Relaxed structures from a DFT study of Ta in place of Hf at the 180° domain wall on (010) in polar orthorhombic (Pca21) HfO2

They can include metastable forms and reference structures, such as a clean host or a free molecule. Learned potentials proposed many of the starting structures, and made any amorphous part.

The defect with the wall at one place (Hf71O144Ta, charge +1), relaxed in r2SCAN+rVV10:
216
Lattice="5.0433 5.2312 0 -5.0433 5.2312 0 -0.0006 0.0002 45.3435" pbc="T T T"
Hf 0.094 2.528 1.218
Hf -2.428 5.324 1.218
Hf 2.615 5.324 1.218
Hf 0.094 7.759 1.218
O 1.813 1.889 2.231
O -0.708 5.962 2.231
O 4.335 5.962 2.23
O 1.813 7.12 2.231
O -0.794 3.383 2.816
O -3.316 4.467 2.816
O 1.728 4.467 2.816
O -0.794 8.614 2.816
Hf -2.515 2.768 3.882
Hf 2.528 2.768 3.882
Hf 0.007 5.082 3.882
Hf 0.007 10.313 3.882
O -1.239 1.416 4.866
O -3.76 6.433 4.866
O 1.283 6.433 4.866
O -1.239 6.647 4.867
O 1.281 3.826 5.238
O -1.24 4.023 5.238
O 3.803 4.023 5.238
O 1.281 9.058 5.238
Hf 0.02 2.454 6.227
Hf -2.502 5.395 6.227
Hf 2.541 5.395 6.227
Hf 0.02 7.685 6.227
O 1.832 1.918 7.218
O -0.69 5.931 7.218
O 4.354 5.93 7.218
O 1.832 7.149 7.218
O -0.688 3.313 7.92
O -3.21 4.535 7.92
O 1.833 4.535 7.92
O -0.688 8.545 7.92
Hf -2.501 2.779 8.904
Hf 2.542 2.779 8.904
Hf 0.02 5.069 8.904
Hf 0.02 10.3 8.904
O -1.244 1.406 9.901
O -3.765 6.441 9.901
O 1.278 6.441 9.901
O -1.243 6.638 9.901
O 1.285 3.815 10.271
O -1.236 4.032 10.271
O 3.807 4.032 10.271
O 1.285 9.046 10.272
Hf 0.005 2.465 11.25
Hf -2.516 5.382 11.25
Hf 2.527 5.382 11.25
Hf 0.005 7.696 11.249
O 1.721 1.846 12.325
O -0.801 6.001 12.325
O 4.243 6.001 12.325
O 1.721 7.077 12.325
O -0.709 3.346 12.905
O -3.231 4.501 12.906
O 1.813 4.501 12.906
O -0.709 8.577 12.905
Hf -2.426 2.705 13.912
Hf -4.949 5.139 13.913
Hf 0.094 5.139 13.913
Hf -2.426 7.937 13.912
O 1.29 3.682 15.145
O -1.232 4.161 15.146
O 3.812 4.161 15.147
O 1.289 8.913 15.146
O -1.274 1.464 15.161
O -3.796 6.379 15.162
O 1.247 6.379 15.162
O -1.274 6.696 15.161
Hf -0.06 2.704 16.342
Hf -2.583 5.138 16.342
Hf 2.46 5.138 16.342
Hf -0.061 7.935 16.342
O -1.788 3.337 17.384
O -4.309 4.503 17.385
O 0.733 4.504 17.384
O -1.788 8.568 17.385
O 0.776 1.864 17.99
O -1.746 5.975 17.99
O 3.298 5.976 17.989
O 0.775 7.096 17.991
Hf -0.003 0.148 19.01
Hf -0.004 5.378 19.011
Hf -2.525 7.692 19.011
Hf 2.518 7.693 19.01
O 1.253 3.816 20.024
O -1.269 4.022 20.027
O 3.776 4.023 20.026
O 1.252 9.049 20.029
O -1.292 1.403 20.4
O -3.814 6.436 20.405
O 1.23 6.438 20.402
O -1.292 6.633 20.403
Hf -0.02 2.772 21.356
Hf -2.541 5.063 21.358
Hf 2.504 5.067 21.354
Hf -0.02 8.005 21.356
O -1.836 3.309 22.378
O -4.353 4.523 22.389
O 0.687 4.528 22.368
O -1.838 8.543 22.373
O 0.666 1.922 23.089
O -1.856 5.917 23.085
O 3.188 5.921 23.084
O 0.664 7.156 23.087
Hf -0.036 0.166 24.043
Hf -0.027 5.389 24.028
Hf -2.555 7.677 24.032
Hf 2.482 7.675 24.04
O 1.235 3.828 25.04
O -1.283 4.008 25.038
O 3.755 4.008 25.041
O 1.23 9.06 25.092
O -1.312 1.396 25.437
O 1.213 6.429 25.43
O -1.303 6.619 25.432
O -3.832 6.44 25.458
Hf -0.04 2.78 26.373
Hf -2.536 5.069 26.37
Hf 2.49 5.056 26.377
Hf -0.046 7.981 26.379
O -1.874 3.306 27.377
O 0.679 4.507 27.406
O -1.873 8.518 27.369
O 0.613 9.796 27.473
O 0.608 1.88 28.122
O -1.854 5.923 28.08
O 3.265 5.893 28.106
O 0.697 7.138 28.069
Ta -0.027 0.17 29.075
Hf -0.035 5.401 29.074
Hf -2.563 7.678 29.052
Hf 2.497 7.684 29.07
O -1.301 4.023 30.037
O 3.781 4.075 29.991
O 1.2 9.094 29.989
O 1.239 3.812 30.051
O -1.261 1.389 30.405
O -3.845 6.383 30.37
O 1.237 6.461 30.429
O -1.309 6.662 30.423
Hf -0.036 2.797 31.427
Hf -2.545 5.066 31.428
Hf 2.49 5.074 31.425
Hf -0.023 8.021 31.424
O -1.86 3.302 32.367
O 3.195 3.315 32.357
O -4.366 4.541 32.373
O 0.665 4.551 32.379
O 0.71 1.912 33.064
O -1.826 5.934 33.087
O 3.215 5.939 33.084
O 0.687 7.157 33.09
Hf -0.005 0.172 34.103
Hf -0.007 5.406 34.111
Hf -2.524 7.686 34.1
Hf 2.511 7.685 34.111
O 1.242 3.84 35.037
O -1.282 4.015 35.037
O 3.763 4.016 35.035
O 1.24 9.075 35.042
O -1.257 1.396 35.44
O -3.78 6.464 35.433
O 1.264 6.463 35.444
O -1.26 6.63 35.442
Hf -0.007 2.791 36.439
Hf -2.53 5.069 36.44
Hf 2.516 5.066 36.44
Hf -0.008 8.023 36.441
O -1.834 3.311 37.394
O 0.688 4.549 37.394
O -4.357 4.551 37.395
O -1.834 8.542 37.395
O 0.7 1.924 38.108
O -1.823 5.934 38.11
O 3.22 5.934 38.109
O 0.698 7.157 38.111
Hf -0.004 0.169 39.121
Hf -0.004 5.399 39.12
Hf -2.525 7.689 39.12
Hf 2.518 7.69 39.12
O 1.247 3.832 40.08
O -1.275 4.026 40.08
O 3.769 4.026 40.08
O 1.247 9.063 40.08
O -1.257 1.416 40.456
O -3.778 6.442 40.457
O 1.265 6.442 40.457
O -1.257 6.646 40.457
Hf 0.009 2.773 41.465
Hf -2.512 5.084 41.464
Hf 2.531 5.084 41.464
Hf 0.01 8.004 41.465
O -1.731 3.371 42.494
O -4.252 4.486 42.494
O 0.791 4.486 42.494
O -1.731 8.602 42.494
O 0.738 1.896 43.097
O -1.784 5.96 43.097
O 3.26 5.961 43.096
O 0.738 7.127 43.097
Hf -0.059 0.094 44.132
Hf -0.059 5.325 44.133
Hf -2.58 7.761 44.133
Hf 2.463 7.761 44.132
O -1.235 1.55 45.335
O 1.258 3.77 45.324
O -1.263 4.084 45.324
O 3.78 4.084 45.324
O -3.757 6.304 45.334
O 1.287 6.304 45.334
O -1.235 6.781 45.335
O 1.259 9.001 45.325

The defect with the wall at one place (Hf71O144Ta, charge +1), relaxed in r2SCAN+rVV10:
216
Lattice="5.0433 5.2312 0 -5.0433 5.2312 0 -0.0006 0.0002 45.3435" pbc="T T T"
O -1.337 1.55 0.01
O 1.229 3.768 0.025
O -1.292 4.084 0.028
O 3.751 4.085 0.029
O -3.859 6.302 0.011
O 1.184 6.302 0.011
O -1.337 6.782 0.01
O 1.229 8.999 0.025
Hf 0.014 2.529 1.206
Hf -2.506 5.325 1.207
Hf 2.536 5.325 1.207
Hf 0.014 7.76 1.206
O 1.742 1.896 2.249
O -0.779 5.96 2.249
O 1.742 7.127 2.249
O 4.262 5.961 2.25
O -0.822 3.368 2.854
O -3.344 4.487 2.854
O 1.7 4.488 2.855
O -0.823 8.6 2.854
Hf -2.563 2.77 3.874
Hf 2.479 2.772 3.875
Hf -0.042 5.085 3.876
Hf -0.043 10.315 3.874
O -1.298 1.414 4.893
O -3.821 6.44 4.891
O 1.223 6.442 4.891
O -1.299 6.647 4.888
O 1.246 3.83 5.267
O -1.275 4.025 5.266
O 3.769 4.027 5.269
O 1.246 9.06 5.264
Hf -0.025 2.458 6.22
Hf -2.549 5.396 6.218
Hf 2.496 5.4 6.223
Hf -0.025 7.691 6.221
O 1.793 1.92 7.238
O -0.732 5.935 7.232
O 1.791 7.153 7.242
O 4.308 5.94 7.253
O -3.233 4.542 7.948
O 1.812 4.546 7.949
O -0.709 3.307 7.951
O -0.711 8.541 7.954
Hf -2.526 2.788 8.905
Hf 2.511 2.786 8.896
Hf -0.018 5.074 8.892
Hf -0.008 10.297 8.907
O -3.8 6.454 9.906
O 1.239 6.455 9.903
O -1.279 6.635 9.904
O -1.274 1.403 9.956
O 1.259 3.843 10.296
O -1.257 4.033 10.295
O 3.788 4.023 10.322
O 1.268 9.067 10.301
Hf 0.001 2.481 11.243
Hf -2.534 5.407 11.242
Hf 2.492 5.393 11.235
Hf -0.004 7.683 11.237
O 1.829 1.945 12.233
O 1.83 7.156 12.242
O 4.386 5.898 12.337
O -0.724 5.956 12.271
O -0.743 3.324 12.933
O 1.808 4.54 12.944
O -3.31 4.57 12.97
O -0.652 8.583 12.988
Hf -2.543 2.779 13.934
Hf 2.518 2.784 13.917
Hf -0.01 5.061 13.938
Ta -0.019 10.293 13.94
O -1.245 1.368 14.853
O -3.826 6.388 14.855
O 1.256 6.44 14.901
O -1.284 6.65 14.915
O 3.799 4.08 15.235
O 1.263 3.801 15.287
O -1.283 4.002 15.294
O 1.216 9.074 15.27
Hf -0.022 2.442 16.288
Hf -2.536 5.389 16.289
Hf 2.499 5.396 16.292
Hf -0.01 7.666 16.291
O 1.803 1.917 17.22
O -0.711 5.912 17.244
O 4.32 5.922 17.238
O 1.814 7.16 17.231
O -3.261 4.524 17.949
O -0.756 8.55 17.928
O -0.733 3.305 17.954
O 1.78 4.528 17.951
Hf -2.557 2.778 18.976
Hf 2.478 2.776 18.964
Hf -0.04 5.056 18.975
Hf -0.041 10.291 18.967
O -1.287 1.387 19.906
O -3.81 6.447 19.898
O 1.235 6.447 19.901
O -1.288 6.622 19.901
O 1.214 3.833 20.306
O -1.311 3.999 20.308
O 3.733 3.999 20.297
O 1.21 9.066 20.304
Hf -0.039 2.44 21.306
Hf -2.563 5.396 21.303
Hf 2.483 5.393 21.303
Hf -0.04 7.672 21.303
O 1.786 1.92 22.259
O -0.735 5.913 22.258
O 4.309 5.912 22.259
O 1.787 7.152 22.258
O -0.745 3.305 22.975
O -3.268 4.528 22.973
O 1.776 4.529 22.974
O -0.747 8.537 22.972
Hf -2.566 2.772 23.983
Hf 2.477 2.773 23.984
Hf -0.044 5.062 23.984
Hf -0.044 10.293 23.984
O -1.296 1.399 24.944
O -3.817 6.436 24.944
O 1.226 6.436 24.944
O -1.295 6.63 24.944
O 1.209 3.816 25.321
O -1.313 4.02 25.321
O 3.73 4.02 25.321
O 1.209 9.046 25.32
Hf -0.058 2.458 26.328
Hf -2.579 5.377 26.328
Hf 2.464 5.378 26.328
Hf -0.058 7.689 26.329
O 1.682 1.86 27.358
O -0.84 5.976 27.358
O 4.204 5.976 27.358
O 1.682 7.091 27.358
O -0.786 3.335 27.961
O -3.308 4.501 27.96
O 1.735 4.501 27.961
O -0.786 8.566 27.961
Hf -2.513 2.701 28.996
Hf 2.53 2.701 28.996
Hf 0.01 5.136 28.996
Hf 0.01 10.368 28.996
O -1.308 1.461 30.19
O 1.186 3.681 30.199
O -1.336 4.159 30.198
O 3.707 4.159 30.198
O -3.829 6.379 30.186
O 1.215 6.379 30.186
O -1.308 6.693 30.19
O 1.186 8.913 30.199
Hf -0.144 2.704 31.426
Hf -2.664 5.139 31.425
Hf 2.379 5.139 31.425
Hf -0.144 7.935 31.426
O -1.862 3.343 32.438
O 3.181 3.343 32.438
O 0.659 4.502 32.438
O 0.659 9.733 32.438
O 0.745 1.849 33.023
O -1.777 5.995 33.023
O 3.266 5.995 33.023
O 0.745 7.08 33.023
Hf -0.056 0.15 34.089
Hf -0.056 5.381 34.089
Hf -2.577 7.694 34.089
Hf 2.466 7.694 34.089
O 1.19 3.816 35.074
O -1.332 4.03 35.074
O 3.711 4.03 35.074
O 1.19 9.047 35.074
O -1.33 1.405 35.445
O -3.852 6.44 35.445
O 1.191 6.44 35.445
O -1.33 6.637 35.445
Hf -0.068 2.777 36.434
Hf -2.59 5.068 36.435
Hf 2.453 5.068 36.434
Hf -0.068 8.009 36.434
O -1.88 3.314 37.426
O 3.163 3.314 37.426
O 0.641 4.532 37.426
O 0.641 9.764 37.426
O 0.64 1.918 38.127
O -1.882 5.928 38.127
O 3.161 5.928 38.127
O 0.64 7.15 38.127
Hf -0.068 0.163 39.112
Hf -0.068 5.394 39.112
Hf -2.59 7.684 39.112
Hf 2.453 7.684 39.112
O 1.195 3.825 40.109
O -1.326 4.022 40.108
O 3.717 4.022 40.109
O 1.195 9.057 40.108
O -1.333 1.417 40.479
O -3.855 6.431 40.479
O 1.188 6.431 40.479
O -1.333 6.648 40.479
Hf -0.053 2.767 41.457
Hf -2.575 5.081 41.458
Hf 2.469 5.081 41.458
Hf -0.053 7.998 41.457
O -1.768 3.386 42.533
O -4.29 4.462 42.533
O 0.754 4.461 42.533
O -1.768 8.617 42.533
O 0.661 1.886 43.113
O -1.86 5.962 43.114
O 3.183 5.961 43.114
O 0.662 7.117 43.113
Hf 2.378 2.526 44.12
Hf -0.142 5.324 44.12
Hf 4.902 5.323 44.121
Hf 2.379 7.757 44.12

The defect with the wall at one place (Hf71O144Ta, charge +1), relaxed in r2SCAN+rVV10:
216
Lattice="5.0433 5.2312 0 -5.0433 5.2312 0 -0.0006 0.0002 45.3435" pbc="T T T"
Hf 0.078 2.527 1.208
Hf -2.444 5.323 1.209
Hf 2.6 5.323 1.209
Hf 0.079 7.759 1.208
O 1.8 1.89 2.232
O -0.721 5.959 2.232
O 4.322 5.959 2.232
O 1.8 7.121 2.232
O -0.791 3.374 2.826
O -3.313 4.474 2.826
O 1.731 4.474 2.826
O -0.791 8.605 2.826
Hf -2.522 2.768 3.875
Hf 2.522 2.768 3.874
Hf 0 5.08 3.874
Hf 0 10.312 3.874
O -1.251 1.413 4.871
O -3.772 6.434 4.871
O 1.271 6.434 4.871
O -1.251 6.645 4.871
O 1.279 3.825 5.244
O -1.242 4.023 5.244
O 3.801 4.023 5.244
O 1.279 9.056 5.244
Hf 0.012 2.454 6.22
Hf -2.51 5.393 6.22
Hf 2.534 5.393 6.22
Hf 0.012 7.685 6.22
O 1.821 1.914 7.224
O -0.7 5.932 7.224
O 4.344 5.932 7.224
O 1.822 7.146 7.224
O -0.691 3.311 7.925
O -3.212 4.536 7.925
O 1.831 4.536 7.925
O -0.69 8.542 7.925
Hf -2.505 2.779 8.897
Hf 2.539 2.779 8.897
Hf 0.017 5.067 8.897
Hf 0.017 10.299 8.897
O -1.252 1.406 9.907
O -3.774 6.44 9.909
O 1.269 6.44 9.907
O -1.252 6.637 9.908
O 1.286 3.811 10.276
O -1.235 4.035 10.276
O 3.808 4.034 10.276
O 1.287 9.043 10.277
Hf 0 2.464 11.244
Hf -2.521 5.381 11.245
Hf 2.522 5.381 11.244
Hf 0.001 7.695 11.243
O 1.7 1.833 12.341
O -0.819 6.011 12.339
O 4.225 6.01 12.338
O 1.703 7.067 12.337
O -0.712 3.35 12.905
O -3.231 4.496 12.909
O 1.812 4.496 12.905
O -0.709 8.582 12.906
Hf -2.424 2.705 13.903
Hf -4.944 5.14 13.903
Hf 0.097 5.136 13.904
Hf -2.42 7.937 13.901
O 1.301 3.674 15.146
O -1.294 1.468 15.172
O -1.221 4.161 15.153
O 3.825 4.163 15.151
O -3.819 6.368 15.186
O 1.227 6.372 15.175
O -1.295 6.698 15.173
O 1.299 8.908 15.153
Hf -0.059 2.698 16.336
Hf -2.583 5.132 16.34
Hf 2.463 5.139 16.333
Hf -0.062 7.93 16.335
O -1.78 3.337 17.397
O -4.297 4.488 17.413
O 0.743 4.495 17.386
O -1.785 8.571 17.391
O 0.763 1.862 18
O -1.756 5.975 17.992
O 3.287 5.977 17.993
O 0.763 7.094 17.993
Hf -0.021 0.146 19.013
Hf -0.012 5.368 18.994
Hf -2.54 7.696 18.999
Hf 2.496 7.695 19.008
O 1.238 3.805 20.031
O -1.28 4.028 20.03
O 3.758 4.029 20.033
O 1.234 9.038 20.084
O -1.314 1.41 20.399
O -3.835 6.425 20.423
O 1.211 6.414 20.392
O -1.306 6.632 20.394
Hf -0.041 2.772 21.356
Hf -2.536 5.074 21.352
Hf 2.488 5.062 21.36
Hf -0.048 7.973 21.36
O -1.865 3.309 22.365
O 0.688 4.502 22.393
O -1.864 8.521 22.355
O 0.623 9.792 22.46
O 0.713 7.132 23.042
O 0.621 1.875 23.1
O -1.838 5.929 23.053
O 3.279 5.897 23.081
Hf -2.558 7.68 24.032
Ta -0.021 0.167 24.055
Hf -0.03 5.399 24.054
Hf 2.502 7.686 24.05
O 1.243 3.81 25.035
O -1.297 4.025 25.02
O 3.784 4.077 24.974
O 1.204 9.09 24.973
O -1.258 1.391 25.386
O -3.841 6.38 25.35
O 1.24 6.459 25.41
O -1.306 6.663 25.402
Hf -0.033 2.797 26.407
Hf -2.543 5.066 26.41
Hf 2.493 5.074 26.406
Hf -0.021 8.02 26.405
O -1.857 3.302 27.349
O -1.846 8.546 27.339
O -4.363 4.541 27.356
O 0.668 4.551 27.363
O 0.712 1.912 28.046
O -1.823 5.935 28.068
O 3.217 5.939 28.067
O 0.69 7.157 28.072
Hf -0.003 0.173 29.084
Hf -0.004 5.407 29.092
Hf -2.522 7.686 29.081
Hf 2.513 7.684 29.092
O 1.244 3.841 30.018
O -1.28 4.014 30.017
O 3.765 4.014 30.015
O 1.242 9.076 30.022
O -1.256 1.394 30.423
O -3.779 6.466 30.416
O 1.265 6.465 30.427
O -1.259 6.628 30.425
Hf -0.007 2.793 31.419
Hf -2.531 5.068 31.419
Hf 2.515 5.065 31.419
Hf -0.008 8.025 31.421
O -1.842 3.306 32.37
O -4.365 4.556 32.37
O 0.68 4.555 32.369
O -1.842 8.537 32.371
O 0.695 1.929 33.094
O -1.828 5.93 33.096
O 3.215 5.93 33.095
O 0.693 7.162 33.097
Hf 0 0.175 34.102
Hf 0.001 5.406 34.101
Hf -2.521 7.684 34.102
Hf 2.522 7.684 34.101
O 1.252 3.846 35.043
O -1.269 4.013 35.043
O 3.774 4.013 35.043
O 1.252 9.078 35.043
O -1.255 1.395 35.448
O -3.777 6.464 35.448
O 1.266 6.464 35.448
O -1.255 6.626 35.448
Hf -0.001 2.791 36.433
Hf -2.522 5.067 36.433
Hf 2.521 5.067 36.433
Hf 0 8.022 36.433
O -1.828 3.31 37.4
O -4.35 4.547 37.4
O 0.694 4.547 37.4
O -1.828 8.541 37.4
O 0.695 1.927 38.116
O -1.826 5.93 38.116
O 3.217 5.93 38.116
O 0.695 7.158 38.116
Hf -0.006 0.169 39.113
Hf -0.006 5.4 39.113
Hf -2.527 7.688 39.113
Hf 2.516 7.688 39.113
O 1.25 3.832 40.086
O -1.272 4.024 40.086
O 3.772 4.024 40.086
O 1.25 9.063 40.086
O -1.264 1.415 40.462
O -3.785 6.44 40.462
O 1.258 6.44 40.462
O -1.264 6.647 40.462
Hf 0.007 2.772 41.457
Hf -2.515 5.083 41.457
Hf 2.528 5.083 41.457
Hf 0.007 8.003 41.457
O -1.726 3.376 42.504
O -4.248 4.479 42.504
O 0.795 4.479 42.504
O -1.726 8.607 42.504
O 0.725 1.894 43.1
O -1.796 5.96 43.1
O 3.247 5.961 43.1
O 0.725 7.125 43.1
Hf -0.073 0.093 44.123
Hf -0.073 5.324 44.123
Hf -2.594 7.76 44.123
Hf 2.449 7.76 44.123
O -1.259 1.548 45.338
O 1.262 3.77 45.337
O -1.259 4.082 45.337
O 3.784 4.082 45.336
O -3.78 6.304 45.337
O 1.263 6.304 45.337
O -1.259 6.779 45.338
O 1.262 9.001 45.337

The defect with the wall at one place (Hf71O144Ta, charge +1), relaxed in r2SCAN+rVV10:
216
Lattice="5.0433 5.2312 0 -5.0433 5.2312 0 -0.0006 0.0002 45.3435" pbc="T T T"
O 1.258 3.769 -0.004
O 1.258 9 -0.004
Hf 0.072 2.526 1.209
Hf -2.451 5.32 1.209
Hf 2.592 5.32 1.209
Hf 0.073 7.757 1.209
O 1.793 1.887 2.233
O -0.728 5.955 2.232
O 4.316 5.955 2.231
O 1.793 7.118 2.233
O -0.8 3.37 2.827
O -3.321 4.472 2.827
O 1.722 4.472 2.827
O -0.8 8.601 2.827
Hf -2.533 2.765 3.876
Hf 2.511 2.765 3.876
Hf -0.011 5.076 3.875
Hf -0.011 10.308 3.875
O -1.263 1.408 4.87
O -3.785 6.432 4.87
O 1.258 6.432 4.87
O -1.263 6.639 4.87
O 1.266 3.823 5.246
O -1.255 4.017 5.246
O 3.788 4.017 5.246
O 1.266 9.054 5.246
Hf -0.001 2.448 6.22
Hf -2.523 5.391 6.22
Hf 2.521 5.391 6.22
Hf -0.001 7.68 6.22
O 1.818 1.917 7.217
O -0.704 5.922 7.217
O 4.34 5.921 7.217
O 1.818 7.148 7.217
O -0.703 3.301 7.931
O -3.224 4.537 7.932
O 1.819 4.537 7.931
O -0.703 8.532 7.932
Hf -2.529 2.78 8.9
Hf 2.514 2.78 8.9
Hf -0.008 5.057 8.9
Hf -0.008 10.288 8.9
O -1.276 1.385 9.887
O -3.797 6.451 9.887
O 1.246 6.45 9.887
O -1.276 6.616 9.887
O 1.26 3.831 10.289
O -1.262 4.004 10.288
O 3.782 4.003 10.289
O 1.26 9.063 10.289
Hf -0.012 2.442 11.233
Hf -2.533 5.392 11.233
Hf 2.51 5.392 11.234
Hf -0.012 7.673 11.233
O 1.804 1.909 12.247
O -0.716 5.924 12.246
O 4.328 5.923 12.246
O 1.807 7.142 12.245
O -0.697 3.297 12.956
O -3.217 4.536 12.958
O 1.827 4.536 12.958
O -0.694 8.527 12.959
Hf -2.519 2.776 13.912
Hf 2.525 2.772 13.914
Hf 0.001 5.057 13.913
Hf 0.004 10.289 13.913
O -1.272 1.397 14.93
O -3.793 6.432 14.938
O 1.248 6.437 14.93
O -1.275 6.625 14.935
O 1.273 3.802 15.302
O -1.249 4.027 15.304
O 3.797 4.025 15.305
O 1.275 9.035 15.31
Hf -0.019 2.454 16.261
Hf -2.541 5.37 16.267
Hf 2.509 5.378 16.251
Hf -0.016 7.686 16.259
O 1.675 1.817 17.377
O -0.841 6.006 17.362
O 4.207 5.997 17.36
O 1.684 7.053 17.365
O -0.733 3.334 17.928
O 1.804 4.478 17.916
O -0.709 8.572 17.94
O -3.243 4.492 17.955
Hf -2.456 2.703 18.932
Hf 2.613 2.711 18.908
Hf 0.095 5.118 18.9
Hf 0.081 10.374 18.93
O -1.319 1.473 20.196
O 1.293 3.671 20.168
O -1.223 4.161 20.166
O 3.808 4.17 20.177
O -3.85 6.361 20.241
O 1.205 6.362 20.174
O -1.324 6.686 20.191
O 1.282 8.908 20.224
Hf -2.563 5.142 21.344
Hf -0.098 7.895 21.348
Hf -0.073 2.695 21.354
Hf 2.442 5.141 21.365
O -1.808 3.337 22.394
O 0.738 4.476 22.42
O -1.811 8.556 22.384
O -4.35 4.543 22.498
O 0.832 7.072 22.949
O 0.725 1.839 23.04
O 3.379 5.948 23.013
O -1.724 5.996 22.97
Ta 0.009 0.151 24.043
Hf -0.003 5.388 24.036
Hf -2.537 7.705 24.017
Hf 2.528 7.706 24.036
O 1.257 3.796 25.045
O -1.284 4.054 25.024
O 3.796 4.106 24.976
O 1.216 9.064 24.986
O -3.822 6.367 25.326
O -1.243 1.413 25.364
O 1.252 6.449 25.383
O -1.292 6.682 25.378
Hf -0.023 2.799 26.407
Hf -2.53 5.076 26.408
Hf 2.504 5.087 26.403
Hf -0.011 8.017 26.404
O -1.825 8.558 27.34
O -1.834 3.314 27.353
O -4.343 4.542 27.358
O 0.689 4.554 27.365
O 0.739 1.911 28.035
O -1.796 5.948 28.058
O 3.244 5.952 28.057
O 0.718 7.156 28.062
Hf 0.012 0.175 29.079
Hf 0.012 5.41 29.089
Hf -2.507 7.694 29.076
Hf 2.529 7.691 29.09
O 1.257 3.844 30.017
O -1.266 4.022 30.017
O 3.779 4.022 30.014
O 1.256 9.079 30.022
O -1.243 1.4 30.419
O -3.765 6.47 30.411
O 1.279 6.469 30.424
O -1.246 6.634 30.421
Hf 0.005 2.797 31.417
Hf -2.519 5.073 31.417
Hf 2.528 5.069 31.417
Hf 0.004 8.029 31.419
O -1.83 3.311 32.369
O -4.353 4.561 32.37
O 0.692 4.559 32.369
O -1.829 8.541 32.37
O 0.706 1.932 33.092
O -1.817 5.935 33.094
O 3.226 5.935 33.093
O 0.704 7.165 33.095
Hf 0.009 0.179 34.101
Hf 0.01 5.409 34.1
Hf -2.511 7.688 34.1
Hf 2.531 7.689 34.099
O 1.26 3.849 35.042
O -1.261 4.017 35.042
O 3.782 4.017 35.042
O 1.26 9.08 35.042
O -1.248 1.399 35.447
O -3.769 6.468 35.447
O 1.274 6.467 35.447
O -1.248 6.629 35.447
Hf 0.006 2.795 36.432
Hf -2.516 5.07 36.432
Hf 2.527 5.07 36.432
Hf 0.006 8.025 36.432
O -1.823 3.313 37.399
O -4.344 4.55 37.4
O 0.699 4.55 37.4
O -1.823 8.544 37.399
O 0.699 1.929 38.115
O -1.823 5.933 38.115
O 3.221 5.933 38.115
O 0.699 7.161 38.115
Hf -0.003 0.171 39.112
Hf -0.003 5.402 39.113
Hf -2.525 7.691 39.112
Hf 2.518 7.691 39.112
O 1.251 3.834 40.086
O -1.271 4.027 40.086
O 3.773 4.027 40.086
O 1.251 9.065 40.086
O -1.263 1.418 40.462
O -3.784 6.443 40.462
O 1.259 6.443 40.462
O -1.263 6.649 40.462
Hf 0.007 2.774 41.457
Hf -2.515 5.085 41.456
Hf 2.528 5.085 41.456
Hf 0.007 8.005 41.457
O -1.728 3.378 42.504
O -4.248 4.481 42.504
O 0.795 4.481 42.504
O -1.727 8.609 42.504
O 0.722 1.895 43.1
O -1.799 5.963 43.099
O 3.244 5.963 43.099
O 0.722 7.127 43.1
Hf -0.078 0.093 44.123
Hf -0.078 5.325 44.123
Hf -2.597 7.761 44.123
Hf 2.446 7.761 44.123
O -1.264 1.547 45.339
O -1.265 4.082 45.335
O 3.779 4.082 45.335
O -3.785 6.303 45.336
O 1.258 6.303 45.336
O -1.264 6.779 45.339
